Relaxed structures from a DFT study of P at the Σ9 (114)[1-10] symmetric tilt grain boundary in fcc Ir

They can include metastable forms and reference structures, such as a clean host or a free molecule. Learned potentials proposed many of the starting structures, and made any amorphous part.

A slab (Ir199P), relaxed in r2SCAN with the first 36 atoms held:
200
Lattice="10.8752 0 0 5.4376 11.5349 0 0 0 35.73" pbc="T T F"
Ir 2.04 4.224 15.573
Ir 4.759 4.224 15.573
Ir 7.477 4.224 15.573
Ir 10.196 4.224 15.573
Ir 6.118 8.422 16.151
Ir 8.837 8.422 16.151
Ir 11.555 8.422 16.151
Ir 14.274 8.422 16.151
Ir 2.04 1.862 16.715
Ir 4.759 1.862 16.715
Ir 7.477 1.862 16.715
Ir 10.196 1.862 16.715
Ir 4.759 6.303 17.214
Ir 7.477 6.303 17.214
Ir 10.196 6.303 17.214
Ir 12.915 6.303 17.214
Ir 4.759 9.906 17.844
Ir 7.477 9.906 17.844
Ir 10.196 9.906 17.844
Ir 12.915 9.906 17.844
Ir 3.399 4.138 17.882
Ir 6.118 4.138 17.882
Ir 8.837 4.138 17.882
Ir 11.555 4.138 17.882
Ir 0.68 0.536 18.513
Ir 3.399 0.536 18.513
Ir 6.118 0.536 18.513
Ir 8.837 0.536 18.513
Ir 6.118 7.629 19.012
Ir 8.837 7.629 19.012
Ir 11.555 7.629 19.012
Ir 14.274 7.629 19.012
Ir 2.04 2.655 19.575
Ir 4.759 2.655 19.575
Ir 7.477 2.655 19.575
Ir 10.196 2.655 19.575
P 0.689 1.288 6.544
Ir 3.5 1.841 6.468
Ir 6.117 1.831 6.511
Ir 8.733 1.843 6.469
Ir 7.514 10.929 7.001
Ir 15.602 10.933 7
Ir 10.178 11.018 7.022
Ir 12.936 11.018 7.023
Ir 4.739 4.021 7.616
Ir 7.497 4.02 7.616
Ir 2.058 4.122 7.664
Ir 10.178 4.122 7.664
Ir 6.118 8.836 7.992
Ir 8.861 8.807 8.021
Ir 11.556 8.841 8.018
Ir 14.253 8.809 8.021
Ir 2.009 1.575 8.578
Ir 10.226 1.576 8.575
Ir 4.726 1.547 8.663
Ir 7.509 1.547 8.664
Ir 3.408 6.082 8.778
Ir 6.12 6.065 8.785
Ir 8.831 6.083 8.778
Ir 11.557 6.106 8.773
Ir 7.478 10.547 9.522
Ir 15.635 10.547 9.521
Ir 10.195 10.555 9.519
Ir 12.917 10.556 9.519
Ir 11.556 3.509 9.841
Ir 3.392 3.497 9.866
Ir 6.117 3.498 9.856
Ir 8.843 3.497 9.865
Ir 4.757 7.956 10.17
Ir 7.479 7.956 10.17
Ir 10.194 7.968 10.195
Ir 12.918 7.969 10.195
Ir 0.681 0.915 10.832
Ir 3.404 0.897 10.876
Ir 6.118 0.9 10.859
Ir 8.834 0.897 10.875
Ir 4.758 5.46 11.094
Ir 7.478 5.46 11.094
Ir 10.198 5.463 11.102
Ir 12.912 5.464 11.101
Ir 6.118 9.931 11.726
Ir 8.83 9.917 11.726
Ir 11.555 9.916 11.723
Ir 14.281 9.917 11.726
Ir 2.039 2.851 12.105
Ir 4.759 2.856 12.102
Ir 7.477 2.855 12.102
Ir 10.197 2.851 12.105
Ir 6.119 7.397 12.472
Ir 8.838 7.389 12.478
Ir 11.556 7.393 12.483
Ir 14.275 7.389 12.478
Ir 2.033 0.295 13.155
Ir 4.751 0.294 13.157
Ir 7.486 0.294 13.156
Ir 10.204 0.296 13.155
Ir 3.399 4.799 13.338
Ir 6.118 4.799 13.338
Ir 8.836 4.799 13.338
Ir 11.555 4.797 13.34
Ir 4.76 9.326 14.003
Ir 7.476 9.326 14.003
Ir 10.196 9.326 14.006
Ir 12.915 9.326 14.006
Ir 3.398 2.228 14.401
Ir 6.118 2.228 14.398
Ir 8.838 2.228 14.401
Ir 11.556 2.227 14.402
Ir 4.76 6.697 14.645
Ir 7.476 6.697 14.645
Ir 10.192 6.697 14.646
Ir 12.918 6.698 14.646
Ir 11.555 11.228 15.521
Ir 6.117 11.212 15.565
Ir 8.838 11.206 15.574
Ir 14.271 11.205 15.575
Ir 4.758 5.441 20.16
Ir 7.477 5.441 20.159
Ir 10.195 5.439 20.16
Ir 12.914 5.439 20.16
Ir 6.117 9.987 20.154
Ir 8.836 9.988 20.154
Ir 11.555 9.986 20.153
Ir 14.274 9.988 20.154
Ir 0.68 0.93 21.085
Ir 3.399 0.931 21.085
Ir 6.118 0.93 21.084
Ir 8.837 0.931 21.085
Ir 4.759 7.994 21.326
Ir 7.478 7.994 21.326
Ir 10.197 7.993 21.326
Ir 12.915 7.993 21.326
Ir 3.4 3.555 21.721
Ir 6.118 3.555 21.721
Ir 8.837 3.555 21.721
Ir 11.556 3.555 21.721
Ir 7.478 10.567 22.386
Ir 10.196 10.567 22.386
Ir 12.915 10.567 22.386
Ir 15.633 10.567 22.386
Ir 3.4 6.056 22.559
Ir 6.119 6.056 22.559
Ir 8.837 6.056 22.559
Ir 11.556 6.056 22.559
Ir 2.041 1.622 23.257
Ir 4.759 1.622 23.257
Ir 7.478 1.622 23.257
Ir 10.197 1.622 23.257
Ir 6.119 8.622 23.617
Ir 8.838 8.622 23.617
Ir 11.556 8.622 23.617
Ir 14.275 8.622 23.617
Ir 2.04 4.146 24.003
Ir 4.759 4.146 24.003
Ir 7.478 4.146 24.003
Ir 10.197 4.146 24.003
Ir 6.118 11.229 24.631
Ir 8.837 11.229 24.632
Ir 11.556 11.228 24.631
Ir 14.275 11.229 24.632
Ir 4.76 6.669 24.852
Ir 7.478 6.669 24.852
Ir 10.197 6.669 24.852
Ir 12.916 6.669 24.852
Ir 3.399 2.19 25.563
Ir 6.118 2.19 25.563
Ir 8.837 2.19 25.563
Ir 11.556 2.19 25.563
Ir 4.759 9.274 25.867
Ir 7.478 9.274 25.867
Ir 10.197 9.274 25.867
Ir 12.916 9.274 25.867
Ir 3.401 4.788 26.209
Ir 6.12 4.787 26.209
Ir 8.838 4.788 26.209
Ir 11.557 4.787 26.209
Ir 2.042 0.291 26.945
Ir 4.761 0.292 26.946
Ir 7.479 0.292 26.946
Ir 10.198 0.292 26.946
Ir 6.119 7.314 27.063
Ir 8.838 7.314 27.063
Ir 11.556 7.314 27.063
Ir 14.275 7.314 27.063
Ir 2.041 3.094 27.729
Ir 4.76 3.094 27.729
Ir 7.479 3.094 27.729
Ir 10.198 3.094 27.729
Ir 6.12 9.778 28.118
Ir 8.838 9.777 28.118
Ir 11.557 9.778 28.118
Ir 14.276 9.778 28.118
Ir 3.401 5.279 28.71
Ir 6.12 5.279 28.71
Ir 8.839 5.279 28.71
Ir 11.558 5.279 28.71
Ir 4.76 7.609 29.227
Ir 7.479 7.609 29.226
Ir 10.198 7.609 29.226
Ir 12.917 7.609 29.226
